Relaxed structures: P63/mmc Ti2AlN(0001) on Fm-3m Li3Sb(111)

9 cells of Ti2AlN(0001) on 4 of Li3Sb(111), with [1-210] along [10-1]; the film is strained by +3.4% and +3.4% in the plane and −1.7% along its normal. The learned potential PET-MAD placed the film on the substrate, for up to three pairs of terminations. DFT then relaxed up to 6 Å on each side of the interface, with the rest of the substrate held and the rest of the film rigid, and the same atoms of each slab alone.

The interface (18 Al, 72 Li, 18 N, 24 Sb and 36 Ti atoms), relaxed in r2SCAN+rVV10:
168
Lattice="-9.2287 0 0 4.6144 -7.9923 0 0 0 48" pbc="T T F"
Li 2.293 -4.01 6.72
Li -0.014 -0.013 6.72
Li -2.163 -6.582 7.145
Li -4.47 -2.586 7.145
Li 2.133 -6.767 7.253
Li -0.175 -2.771 7.253
Sb -4.688 -5.374 7.873
Sb -6.995 -1.378 7.873
Sb 0.051 -5.304 8.132
Sb -2.256 -1.308 8.132
Li -2.347 -4.027 8.757
Li -4.654 -0.03 8.757
Li -4.604 -7.988 9.159
Li -6.911 -3.992 9.159
Li 2.213 -6.719 9.96
Li -2.199 -6.615 10.011
Li -0.094 -2.723 9.96
Li -4.506 -2.619 10.011
Li -4.626 -5.342 10.821
Li -6.934 -1.346 10.821
Li 0.023 -5.318 10.921
Li -2.284 -1.322 10.921
Sb -2.307 -3.996 11.827
Sb 2.307 -3.996 11.827
Sb -4.614 0 11.827
Sb 0 0 11.827
Li -2.307 -6.66 12.769
Li 2.307 -6.66 12.769
Li -4.614 -2.664 12.769
Li 0 -2.664 12.769
Li -4.614 -5.328 13.711
Li 0 -5.328 13.711
Li -6.921 -1.332 13.711
Li -2.307 -1.332 13.711
Li -2.307 -3.996 14.653
Li 2.307 -3.996 14.653
Li -4.614 0 14.653
Li 0 0 14.653
Sb -2.307 -6.66 15.595
Sb 2.307 -6.66 15.595
Sb -4.614 -2.664 15.595
Sb 0 -2.664 15.595
Li -4.614 -5.328 16.537
Li 0 -5.328 16.537
Li -6.921 -1.332 16.537
Li -2.307 -1.332 16.537
Li -2.307 -3.996 17.479
Li 2.307 -3.996 17.479
Li -4.614 0 17.479
Li 0 0 17.479
Li -2.307 -6.66 18.421
Li 2.307 -6.66 18.421
Li -4.614 -2.664 18.421
Li 0 -2.664 18.421
Sb -4.614 -5.328 19.363
Sb 0 -5.328 19.363
Sb -6.921 -1.332 19.363
Sb -2.307 -1.332 19.363
Li -2.307 -3.996 20.305
Li 2.307 -3.996 20.305
Li -4.614 0 20.305
Li 0 0 20.305
Li -2.307 -6.66 21.246
Li 2.307 -6.66 21.246
Li -4.614 -2.664 21.246
Li 0 -2.664 21.246
Li -4.614 -5.328 22.188
Li 0 -5.328 22.188
Li -6.921 -1.332 22.188
Li -2.307 -1.332 22.188
Sb -2.318 -3.948 23.044
Sb -4.552 -0.026 23.052
Sb 2.226 -4.007 23.249
Sb -0.013 -0.009 23.205
Li -2.245 -6.652 24.002
Li 2.306 -6.633 24.03
Li -4.741 -2.736 23.996
Li -0.058 -2.684 23.974
Li -2.321 -1.348 24.756
Li -0.01 -5.304 24.887
Li -7.701 -1.038 25.493
Li -4.573 -6.444 25.596
Li -2.703 -4.046 25.661
Li -4.806 -0.349 25.66
Li -6.242 -3.73 26.396
Sb -1.729 -6.388 26.77
Li -1.391 -0.969 27.319
Sb -3.854 -2.301 27.678
Li 0.556 -5.103 27.845
Li 0.753 -7.594 27.932
Sb 3.052 -6.162 27.91
Li -1.5 -3.684 27.922
Sb 0.956 -2.438 27.927
Li -6.162 -0.855 27.941
Li -3.819 -7.638 28.027
Li -3.77 -5.027 27.952
Ti -1.598 -6.323 30.063
Ti -6.216 -3.666 30.156
Ti -4.652 -6.332 30.343
Ti 1.464 -6.345 30.325
Ti -0.087 -3.662 30.319
Ti -3.112 -3.641 30.292
Ti -7.752 -0.974 30.343
Ti -4.648 -0.988 30.297
Ti -1.597 -0.982 30.278
N -4.675 -4.534 31.345
N 1.488 -4.542 31.332
N -6.199 -1.895 31.34
N -3.107 -7.2 31.378
N -0.072 -7.216 31.355
N 3.017 -7.209 31.381
N -1.603 -4.559 31.355
N -3.131 -1.881 31.371
N -0.061 -1.883 31.376
Ti -3.109 -5.437 32.476
Ti -0.076 -5.447 32.478
Ti 3.018 -5.411 32.493
Ti -4.69 -2.781 32.493
Ti -1.595 -2.761 32.517
Ti 1.504 -2.785 32.49
Ti -6.2 -0.086 32.482
Ti -3.121 -0.116 32.518
Ti -0.066 -0.113 32.52
Al -4.667 -6.324 34.706
Al -1.591 -6.324 34.706
Al 1.485 -6.324 34.706
Al -6.206 -3.66 34.706
Al -3.129 -3.66 34.706
Al -0.053 -3.66 34.706
Al -7.744 -0.996 34.706
Al -4.667 -0.996 34.706
Al -1.591 -0.996 34.706
Ti -3.128 -5.435 36.887
Ti -0.052 -5.435 36.887
Ti 3.024 -5.435 36.887
Ti -4.667 -2.771 36.887
Ti -1.59 -2.771 36.887
Ti 1.486 -2.771 36.887
Ti -6.205 -0.107 36.887
Ti -3.128 -0.107 36.887
Ti -0.052 -0.107 36.887
N -3.129 -7.209 38.001
N -0.053 -7.209 38.001
N 3.023 -7.209 38.001
N -4.667 -4.545 38.001
N -1.591 -4.545 38.001
N 1.485 -4.545 38.001
N -6.205 -1.881 38.001
N -3.129 -1.881 38.001
N -0.053 -1.881 38.001
Ti -4.665 -6.32 39.139
Ti -1.589 -6.32 39.139
Ti 1.487 -6.32 39.139
Ti -6.203 -3.656 39.139
Ti -3.127 -3.656 39.139
Ti -0.051 -3.656 39.139
Ti -7.742 -0.992 39.139
Ti -4.665 -0.992 39.139
Ti -1.589 -0.992 39.139
Al -3.126 -5.422 41.339
Al -0.05 -5.422 41.339
Al 3.026 -5.422 41.339
Al -4.664 -2.758 41.339
Al -1.588 -2.758 41.339
Al 1.488 -2.758 41.339
Al -6.202 -0.094 41.339
Al -3.126 -0.094 41.339
Al -0.05 -0.094 41.339

The strained slab of P63/mmc Ti2AlN(0001) alone (18 Al, 18 N and 36 Ti atoms), relaxed in r2SCAN+rVV10:
72
Lattice="-9.2287 0 0 4.6144 -7.9923 0 0 0 25.6" pbc="T T F"
Ti -4.655 -6.32 7.256
Ti -1.579 -6.32 7.256
Ti 1.497 -6.32 7.256
Ti -6.193 -3.656 7.256
Ti -3.117 -3.656 7.256
Ti -0.041 -3.656 7.256
Ti -7.731 -0.992 7.256
Ti -4.655 -0.992 7.256
Ti -1.579 -0.992 7.256
N -3.113 -7.21 8.337
N -0.037 -7.21 8.337
N 3.039 -7.21 8.337
N -4.652 -4.546 8.337
N -1.575 -4.546 8.337
N 1.501 -4.546 8.337
N -6.19 -1.882 8.337
N -3.113 -1.882 8.337
N -0.037 -1.882 8.337
Ti -3.111 -5.436 9.473
Ti -0.035 -5.436 9.473
Ti 3.042 -5.436 9.473
Ti -4.649 -2.772 9.473
Ti -1.573 -2.772 9.473
Ti 1.503 -2.772 9.473
Ti -6.187 -0.107 9.473
Ti -3.111 -0.108 9.473
Ti -0.035 -0.108 9.473
Al -4.653 -6.322 11.685
Al -1.576 -6.322 11.685
Al 1.5 -6.322 11.685
Al -6.191 -3.658 11.685
Al -3.115 -3.658 11.685
Al -0.038 -3.658 11.685
Al -7.729 -0.993 11.685
Al -4.653 -0.993 11.685
Al -1.576 -0.993 11.685
Ti -3.114 -5.433 13.867
Ti -0.037 -5.433 13.867
Ti 3.039 -5.433 13.867
Ti -4.652 -2.769 13.867
Ti -1.576 -2.769 13.867
Ti 1.501 -2.769 13.867
Ti -6.19 -0.104 13.867
Ti -3.114 -0.104 13.867
Ti -0.037 -0.104 13.867
N -3.115 -7.207 14.981
N -0.038 -7.207 14.981
N 3.038 -7.207 14.981
N -4.653 -4.543 14.981
N -1.576 -4.543 14.981
N 1.5 -4.543 14.981
N -6.191 -1.879 14.981
N -3.115 -1.879 14.981
N -0.038 -1.879 14.981
Ti -4.65 -6.318 16.119
Ti -1.574 -6.318 16.119
Ti 1.502 -6.318 16.119
Ti -6.188 -3.654 16.119
Ti -3.112 -3.654 16.119
Ti -0.036 -3.654 16.119
Ti -7.727 -0.99 16.119
Ti -4.65 -0.99 16.119
Ti -1.574 -0.99 16.119
Al -3.111 -5.42 18.318
Al -0.035 -5.42 18.318
Al 3.041 -5.42 18.318
Al -4.65 -2.755 18.318
Al -1.573 -2.755 18.318
Al 1.503 -2.755 18.318
Al -6.188 -0.091 18.318
Al -3.111 -0.091 18.318
Al -0.035 -0.091 18.318

The interface (18 Al, 72 Li, 18 N, 24 Sb and 36 Ti atoms), relaxed in r2SCAN+rVV10:
168
Lattice="-9.2287 0 0 4.6144 -7.9923 0 0 0 48" pbc="T T F"
Li 2.293 -4.01 6.616
Li -0.014 -0.013 6.616
Li -2.163 -6.582 7.041
Li -4.47 -2.586 7.041
Li 2.133 -6.767 7.149
Li -0.175 -2.771 7.149
Sb -4.688 -5.374 7.769
Sb -6.995 -1.378 7.769
Sb 0.051 -5.304 8.028
Sb -2.256 -1.308 8.028
Li -2.347 -4.027 8.653
Li -4.654 -0.03 8.653
Li -4.604 -7.988 9.055
Li -6.911 -3.992 9.055
Li 2.213 -6.719 9.856
Li -2.199 -6.615 9.907
Li -0.094 -2.723 9.856
Li -4.506 -2.619 9.907
Li -4.626 -5.342 10.717
Li -6.934 -1.346 10.717
Li 0.023 -5.318 10.817
Li -2.284 -1.322 10.817
Sb -2.307 -3.996 11.723
Sb 2.307 -3.996 11.723
Sb -4.614 0 11.723
Sb 0 0 11.723
Li -2.307 -6.66 12.665
Li 2.307 -6.66 12.665
Li -4.614 -2.664 12.665
Li 0 -2.664 12.665
Li -4.614 -5.328 13.607
Li 0 -5.328 13.607
Li -6.921 -1.332 13.607
Li -2.307 -1.332 13.607
Li -2.307 -3.996 14.549
Li 2.307 -3.996 14.549
Li -4.614 0 14.549
Li 0 0 14.549
Sb -2.307 -6.66 15.491
Sb 2.307 -6.66 15.491
Sb -4.614 -2.664 15.491
Sb 0 -2.664 15.491
Li -4.614 -5.328 16.433
Li 0 -5.328 16.433
Li -6.921 -1.332 16.433
Li -2.307 -1.332 16.433
Li -2.307 -3.996 17.375
Li 2.307 -3.996 17.375
Li -4.614 0 17.375
Li 0 0 17.375
Li -2.307 -6.66 18.317
Li 2.307 -6.66 18.317
Li -4.614 -2.664 18.317
Li 0 -2.664 18.317
Sb -4.614 -5.328 19.259
Sb 0 -5.328 19.259
Sb -6.921 -1.332 19.259
Sb -2.307 -1.332 19.259
Li -2.307 -3.996 20.201
Li 2.307 -3.996 20.201
Li -4.614 0 20.201
Li 0 0 20.201
Li -2.307 -6.66 21.142
Li 2.307 -6.66 21.142
Li -4.614 -2.664 21.142
Li 0 -2.664 21.142
Li -4.614 -5.328 22.084
Li 0 -5.328 22.084
Li -6.921 -1.332 22.084
Li -2.307 -1.332 22.084
Sb -4.589 -7.972 22.976
Sb -0.032 -7.972 22.977
Sb -2.31 -4.026 22.975
Sb 2.301 -3.99 22.983
Li 2.302 -6.824 23.886
Li -2.315 -6.651 23.938
Li -4.468 -2.57 23.887
Li -0.162 -2.567 23.887
Li -5.296 -4.926 25.067
Li 0.65 -4.933 25.061
Li -6.931 -2.082 25.059
Li -2.316 -1.315 25.646
Li -4.441 -7.87 25.735
Li -0.197 -7.87 25.742
Li -2.319 -4.194 25.74
Sb 2.298 -6.636 26.751
Sb -4.628 -2.65 26.751
Sb -0.006 -2.65 26.751
Sb -2.325 -6.643 27.272
Li 2.292 -3.978 27.499
Li -4.602 -5.314 27.849
Li -0.041 -5.327 27.852
Li -6.924 -1.286 27.852
Li -2.308 -3.118 28.193
Li -3.863 -0.415 28.195
Li -0.722 -0.399 28.191
Al -2.299 -6.632 30.132
Al -2.291 -1.308 30.315
Al -5.421 -6.484 30.382
Al 0.815 -6.502 30.382
Al -6.909 -3.966 30.419
Al -3.984 -3.999 30.381
Al -0.607 -4.001 30.381
Al -8.342 -1.422 30.383
Al -5.467 -1.4 30.384
Ti -3.826 -5.748 32.533
Ti -0.76 -5.742 32.536
Ti -2.295 -3.087 32.516
Ti -6.912 -0.413 32.535
Ti -3.841 -0.411 32.516
Ti -0.75 -0.412 32.514
Ti 2.318 -5.737 32.571
Ti -5.378 -3.082 32.571
Ti 0.785 -3.083 32.571
N -3.838 -7.522 33.666
N -0.752 -7.523 33.667
N 2.318 -7.525 33.669
N -5.365 -4.859 33.694
N -2.296 -4.85 33.667
N 0.769 -4.861 33.7
N -6.911 -2.179 33.7
N -3.829 -2.187 33.67
N -0.765 -2.187 33.668
Ti -5.366 -6.636 34.804
Ti -2.298 -6.63 34.799
Ti 0.774 -6.638 34.805
Ti -6.912 -3.966 34.819
Ti -3.827 -3.97 34.804
Ti -0.77 -3.968 34.805
Ti -8.454 -1.292 34.805
Ti -5.369 -1.294 34.804
Ti -2.297 -1.302 34.785
Al -3.836 -5.741 37
Al -0.76 -5.741 37
Al 2.316 -5.741 37
Al -5.375 -3.077 37
Al -2.298 -3.077 37
Al 0.778 -3.077 37
Al -6.913 -0.413 37
Al -3.836 -0.413 37
Al -0.76 -0.413 37
Ti -5.376 -6.634 39.203
Ti -2.299 -6.634 39.203
Ti 0.777 -6.634 39.203
Ti -6.914 -3.97 39.203
Ti -3.838 -3.97 39.203
Ti -0.761 -3.97 39.203
Ti -8.452 -1.306 39.203
Ti -5.376 -1.306 39.203
Ti -2.3 -1.306 39.203
N -3.84 -7.521 40.299
N -0.764 -7.521 40.299
N 2.313 -7.521 40.299
N -5.378 -4.857 40.299
N -2.302 -4.857 40.299
N 0.774 -4.857 40.299
N -6.916 -2.193 40.299
N -3.84 -2.193 40.299
N -0.764 -2.193 40.299
Ti -3.836 -5.749 41.402
Ti -0.76 -5.749 41.402
Ti 2.317 -5.749 41.402
Ti -5.374 -3.085 41.402
Ti -2.298 -3.085 41.402
Ti 0.779 -3.085 41.402
Ti -6.912 -0.421 41.402
Ti -3.836 -0.421 41.402
Ti -0.76 -0.421 41.402

The strained slab of P63/mmc Ti2AlN(0001) alone (18 Al, 18 N and 36 Ti atoms), relaxed in r2SCAN+rVV10:
72
Lattice="-9.2287 0 0 4.6144 -7.9923 0 0 0 25.6" pbc="T T F"
Al -5.367 -6.64 7.285
Al -2.291 -6.64 7.285
Al 0.785 -6.64 7.285
Al -6.905 -3.976 7.285
Al -3.829 -3.976 7.285
Al -0.753 -3.976 7.285
Al -8.443 -1.312 7.285
Al -5.367 -1.312 7.285
Al -2.291 -1.312 7.285
Ti -3.837 -5.748 9.461
Ti -0.76 -5.748 9.461
Ti 2.316 -5.748 9.461
Ti -5.375 -3.084 9.461
Ti -2.299 -3.084 9.461
Ti 0.778 -3.084 9.461
Ti -6.913 -0.42 9.461
Ti -3.837 -0.42 9.461
Ti -0.76 -0.42 9.461
N -3.836 -7.525 10.603
N -0.76 -7.525 10.603
N 2.317 -7.525 10.603
N -5.374 -4.861 10.603
N -2.298 -4.861 10.603
N 0.779 -4.861 10.603
N -6.912 -2.196 10.603
N -3.836 -2.196 10.603
N -0.76 -2.196 10.603
Ti -5.373 -6.637 11.722
Ti -2.297 -6.637 11.722
Ti 0.779 -6.637 11.722
Ti -6.912 -3.973 11.722
Ti -3.835 -3.973 11.722
Ti -0.759 -3.973 11.722
Ti -8.45 -1.309 11.722
Ti -5.373 -1.309 11.722
Ti -2.297 -1.309 11.722
Al -3.837 -5.747 13.916
Al -0.761 -5.747 13.916
Al 2.315 -5.747 13.916
Al -5.375 -3.083 13.916
Al -2.299 -3.083 13.916
Al 0.777 -3.083 13.916
Al -6.914 -0.419 13.916
Al -3.837 -0.419 13.916
Al -0.761 -0.419 13.916
Ti -5.377 -6.64 16.119
Ti -2.3 -6.64 16.119
Ti 0.776 -6.64 16.119
Ti -6.915 -3.976 16.119
Ti -3.839 -3.976 16.119
Ti -0.762 -3.976 16.119
Ti -8.453 -1.312 16.119
Ti -5.377 -1.312 16.119
Ti -2.3 -1.312 16.119
N -3.841 -7.527 17.215
N -0.765 -7.527 17.215
N 2.312 -7.527 17.215
N -5.379 -4.863 17.215
N -2.303 -4.863 17.215
N 0.773 -4.863 17.215
N -6.917 -2.199 17.215
N -3.841 -2.199 17.215
N -0.765 -2.199 17.215
Ti -3.837 -5.755 18.317
Ti -0.761 -5.755 18.317
Ti 2.316 -5.755 18.317
Ti -5.375 -3.091 18.317
Ti -2.299 -3.091 18.317
Ti 0.778 -3.091 18.317
Ti -6.913 -0.427 18.317
Ti -3.837 -0.427 18.317
Ti -0.761 -0.427 18.317
